Relaxed crystal structures

DyAl3 (R-3m), relaxed in PBEsol:
{"group": "R-3m", "cell": {"a": 6.037, "c": 35.671}, "sites": [["Dy", "3a", 0, 0, 0], ["Dy", "6c", 0, 0, 0.1312], ["Dy", "6c", 0, 0, 0.4], ["Al", "9e", 0.5, 0, 0], ["Al", "18h", 0.1508, 0.8492, 0.7329], ["Al", "18h", 0.1645, 0.8355, 0.1998]]}
